Relaxed structures: Fm-3m NdSb(100) on P63/mmc Ho(10-11)

8 cells of NdSb(100) on 7 of Ho(10-11), with [010] along [10-1-2]; the film is strained by −0.4% and −1.5% in the plane and +0.4% along its normal. The learned potential PET-MAD placed the film on the substrate, for up to three pairs of terminations. DFT then relaxed up to 6 Å on each side of the interface, with the rest of the substrate held and the rest of the film rigid, and the same atoms of each slab alone.

The interface (70 Ho, 32 Nd and 32 Sb atoms), relaxed in r2SCAN+rVV10:
134
Lattice="0 12.7161 0 -12.5815 -6.358 0 0 0 38.4" pbc="T T F"
Ho -12.578 -5.347 7.108
Ho -10.781 1.011 7.108
Ho -7.186 1.011 7.108
Ho -3.591 1.011 7.108
Ho -8.983 7.369 7.108
Ho -5.389 7.369 7.108
Ho -1.794 7.37 7.108
Ho -8.989 -1.932 7.55
Ho -5.394 -1.932 7.55
Ho -10.786 4.426 7.55
Ho -7.192 4.426 7.55
Ho -3.597 4.426 7.55
Ho -0.002 4.426 7.55
Ho -1.8 10.784 7.55
Ho -10.784 -3.864 9.741
Ho -8.987 2.494 9.741
Ho -5.392 2.494 9.741
Ho -1.797 2.494 9.741
Ho -7.189 8.852 9.741
Ho -3.595 8.852 9.741
Ho 0 8.852 9.741
Ho -10.785 -0.446 10.216
Ho -7.191 -0.446 10.216
Ho -3.596 -0.446 10.216
Ho -8.988 5.913 10.216
Ho -5.393 5.913 10.216
Ho -1.798 5.913 10.216
Ho -0.001 12.271 10.216
Ho -8.987 -2.348 12.573
Ho -5.392 -2.348 12.573
Ho -10.784 4.01 12.573
Ho -7.189 4.01 12.573
Ho -3.595 4.01 12.573
Ho 0 4.01 12.573
Ho -1.797 10.368 12.573
Ho -10.784 -5.273 13.025
Ho -8.987 1.085 13.025
Ho -5.392 1.085 13.025
Ho -1.797 1.085 13.025
Ho -7.189 7.443 13.025
Ho -3.595 7.443 13.025
Ho 0 7.443 13.025
Ho -7.189 -0.79 15.304
Ho -3.602 -0.787 15.307
Ho -8.984 5.552 15.342
Ho -5.39 5.568 15.323
Ho -1.801 5.555 15.343
Ho -10.809 -0.804 15.367
Ho -12.559 5.561 15.365
Ho -8.949 -3.769 15.644
Ho -1.833 8.95 15.645
Ho -7.224 2.58 15.695
Ho -3.567 2.579 15.711
Ho -12.525 -3.794 15.794
Ho -10.849 2.559 15.793
Ho -5.388 8.923 15.782
Ho -5.406 0.725 17.971
Ho -9.004 0.739 18.12
Ho -1.785 0.74 18.124
Ho -7.198 7.056 18.114
Ho -3.586 7.055 18.122
Ho -10.645 7.079 18.151
Ho -0.132 7.069 18.15
Ho -7.16 -2.226 18.335
Ho -9.067 4.032 18.343
Ho -1.739 4.027 18.346
Ho -5.425 4.159 18.266
Ho -3.605 10.491 18.337
Ho -10.522 -2.258 18.375
Ho -0.247 10.46 18.375
Sb -8.609 -3.976 20.574
Sb -2.127 8.737 20.566
Sb -5.365 -0.831 20.804
Sb -11.697 -0.778 20.883
Sb -11.614 5.573 20.88
Sb -5.362 5.67 20.915
Sb -8.478 2.376 20.987
Sb -2.238 2.368 21.005
Nd -5.37 8.766 21.287
Nd -11.732 -3.975 21.359
Nd -8.521 -0.802 21.367
Nd -2.207 -0.809 21.372
Nd -11.576 2.385 21.353
Nd -5.354 2.378 21.352
Nd -8.492 5.599 21.375
Nd -2.233 5.596 21.377
Nd -5.364 -0.798 24.345
Nd -8.507 2.385 24.349
Nd -5.362 5.575 24.349
Sb -11.648 -3.974 24.393
Nd -8.507 -3.976 24.378
Nd -11.657 -0.796 24.354
Sb -8.509 -0.804 24.405
Sb -2.216 -0.805 24.408
Sb -11.659 2.382 24.391
Sb -5.363 2.385 24.383
Nd -2.219 2.383 24.352
Nd -11.649 5.561 24.354
Sb -8.504 5.571 24.409
Sb -2.221 5.572 24.41
Sb -5.363 8.75 24.357
Nd -2.219 8.74 24.379
Nd -11.654 -3.977 27.549
Sb -8.508 -3.974 27.529
Sb -11.653 -0.795 27.529
Nd -8.508 -0.798 27.549
Sb -5.363 -0.795 27.529
Nd -2.218 -0.798 27.549
Nd -11.654 2.381 27.549
Sb -8.508 2.384 27.529
Nd -5.363 2.381 27.549
Sb -2.217 2.384 27.529
Sb -11.653 5.563 27.529
Nd -8.508 5.56 27.549
Sb -5.363 5.563 27.529
Nd -2.218 5.56 27.549
Nd -5.363 8.739 27.549
Sb -2.217 8.742 27.529
Nd -8.508 -3.97 30.712
Nd -11.653 -0.791 30.712
Nd -5.362 -0.791 30.712
Nd -8.508 2.388 30.712
Nd -2.217 2.388 30.712
Nd -11.653 5.567 30.712
Nd -5.362 5.567 30.712
Nd -2.217 8.746 30.712
Sb -11.653 -3.969 30.889
Sb -8.508 -0.79 30.889
Sb -2.217 -0.79 30.889
Sb -11.653 2.389 30.889
Sb -5.363 2.389 30.889
Sb -8.508 5.568 30.889
Sb -2.217 5.568 30.889
Sb -5.363 8.747 30.889

The strained slab of Fm-3m NdSb(100) alone (32 Nd and 32 Sb atoms), relaxed in r2SCAN+rVV10:
64
Lattice="0 12.7161 0 -12.5815 -6.358 0 0 0 23.04" pbc="T T F"
Sb -8.511 -3.994 6.688
Sb -11.656 -0.815 6.688
Sb -5.365 -0.815 6.688
Sb -8.511 2.364 6.688
Sb -2.22 2.364 6.688
Sb -11.656 5.543 6.688
Sb -5.365 5.543 6.688
Sb -2.22 8.722 6.688
Nd -11.656 -3.994 6.878
Nd -8.511 -0.815 6.878
Nd -2.22 -0.815 6.878
Nd -11.656 2.364 6.878
Nd -5.365 2.364 6.878
Nd -8.511 5.543 6.878
Nd -2.22 5.543 6.878
Nd -5.365 8.722 6.878
Nd -8.511 -4 9.938
Nd -11.657 -0.821 9.938
Nd -5.366 -0.821 9.938
Nd -8.511 2.358 9.938
Nd -2.221 2.358 9.938
Nd -11.657 5.537 9.938
Nd -5.366 5.537 9.938
Nd -2.221 8.716 9.938
Sb -11.657 -4 9.987
Sb -8.511 -0.821 9.987
Sb -2.221 -0.821 9.987
Sb -11.657 2.358 9.987
Sb -5.366 2.358 9.987
Sb -8.511 5.537 9.987
Sb -2.221 5.537 9.987
Sb -5.366 8.716 9.987
Sb -8.512 -4.005 13.142
Sb -11.657 -0.826 13.142
Sb -5.367 -0.826 13.142
Sb -8.512 2.353 13.142
Sb -2.221 2.353 13.142
Sb -11.657 5.532 13.142
Sb -5.367 5.532 13.142
Sb -2.221 8.711 13.142
Nd -11.658 -4.009 13.162
Nd -8.512 -0.83 13.162
Nd -2.222 -0.83 13.162
Nd -11.658 2.349 13.162
Nd -5.367 2.349 13.162
Nd -8.512 5.528 13.162
Nd -2.222 5.528 13.162
Nd -5.367 8.707 13.162
Nd -8.512 -4.001 16.325
Nd -11.657 -0.822 16.325
Nd -5.366 -0.822 16.325
Nd -8.512 2.357 16.325
Nd -2.221 2.357 16.325
Nd -11.657 5.536 16.325
Nd -5.366 5.536 16.325
Nd -2.221 8.715 16.325
Sb -11.658 -4 16.502
Sb -8.512 -0.821 16.502
Sb -2.221 -0.821 16.502
Sb -11.658 2.358 16.502
Sb -5.367 2.358 16.502
Sb -8.512 5.537 16.502
Sb -2.221 5.537 16.502
Sb -5.367 8.716 16.502
